Relaxed structures from a DFT study of In on Ru's site in Ru (P63/mmc)

They can include metastable forms and reference structures, such as a clean host or a free molecule. Learned potentials proposed many of the starting structures, and made any amorphous part.

A periodic cell (InRu95), relaxed in PBEsol:
96
Lattice="10.764 0 0 -5.382 9.3219 0 0 0 12.7418" pbc="T T T"
Ru 5.386 1.549 1.057
In 0.004 1.555 1.057
Ru 2.751 1.556 1.057
Ru 8.02 1.556 1.057
Ru -1.371 3.934 1.057
Ru 1.378 3.933 1.057
Ru 4.038 3.884 1.057
Ru 6.733 3.884 1.057
Ru -2.682 6.219 1.057
Ru 0.004 6.212 1.057
Ru 2.689 6.219 1.056
Ru 5.386 6.218 1.057
Ru -4.006 8.497 1.057
Ru -1.345 8.548 1.056
Ru 1.352 8.548 1.057
Ru 4.013 8.497 1.056
Ru 1.376 0.762 3.247
Ru 4.042 0.781 3.19
Ru 6.729 0.781 3.19
Ru 9.395 0.762 3.247
Ru 0.004 3.14 3.247
Ru 2.694 3.108 3.183
Ru 5.386 3.11 3.183
Ru 8.077 3.108 3.183
Ru -1.345 5.44 3.19
Ru 1.352 5.44 3.19
Ru 4.041 5.438 3.182
Ru 6.73 5.438 3.183
Ru -2.689 7.766 3.19
Ru 0.004 7.77 3.18
Ru 2.696 7.766 3.19
Ru 5.385 7.77 3.183
Ru 0.004 1.555 5.308
Ru 2.703 1.556 5.314
Ru 5.386 1.555 5.306
Ru 8.068 1.556 5.314
Ru -1.347 3.892 5.314
Ru 1.354 3.892 5.314
Ru 4.039 3.884 5.301
Ru 6.733 3.885 5.301
Ru -2.688 6.216 5.306
Ru 0.004 6.217 5.303
Ru 2.695 6.216 5.306
Ru 5.386 6.218 5.301
Ru -4.03 8.539 5.314
Ru -1.341 8.546 5.303
Ru 1.348 8.546 5.303
Ru 4.037 8.539 5.314
Ru 1.35 0.778 7.427
Ru 4.042 0.781 7.428
Ru 6.729 0.781 7.427
Ru 9.421 0.778 7.428
Ru 0.004 3.109 7.428
Ru 2.697 3.11 7.428
Ru 5.386 3.111 7.428
Ru 8.075 3.11 7.428
Ru -1.346 5.44 7.427
Ru 1.353 5.44 7.428
Ru 4.042 5.438 7.427
Ru 6.729 5.438 7.428
Ru -2.689 7.766 7.428
Ru 0.004 7.769 7.428
Ru 2.696 7.766 7.428
Ru 5.386 7.767 7.428
Ru 0.004 1.555 9.547
Ru 2.703 1.556 9.542
Ru 5.386 1.555 9.549
Ru 8.069 1.556 9.542
Ru -1.347 3.892 9.542
Ru 1.354 3.892 9.541
Ru -2.688 6.216 9.549
Ru 2.694 6.216 9.549
Ru -4.03 8.539 9.541
Ru 4.037 8.539 9.541
Ru 4.039 3.884 9.554
Ru 6.733 3.885 9.554
Ru 0.003 6.217 9.553
Ru 5.386 6.218 9.554
Ru -1.341 8.546 9.552
Ru 1.348 8.546 9.552
Ru 1.376 0.762 11.608
Ru 9.395 0.762 11.609
Ru 0.004 3.14 11.609
Ru 4.042 0.781 11.665
Ru 6.729 0.781 11.665
Ru 2.694 3.108 11.672
Ru 5.386 3.11 11.673
Ru 8.077 3.108 11.672
Ru -1.346 5.44 11.665
Ru 1.352 5.44 11.665
Ru 4.041 5.438 11.672
Ru 6.73 5.438 11.673
Ru -2.689 7.766 11.665
Ru 0.004 7.769 11.675
Ru 2.696 7.766 11.665
Ru 5.385 7.77 11.672
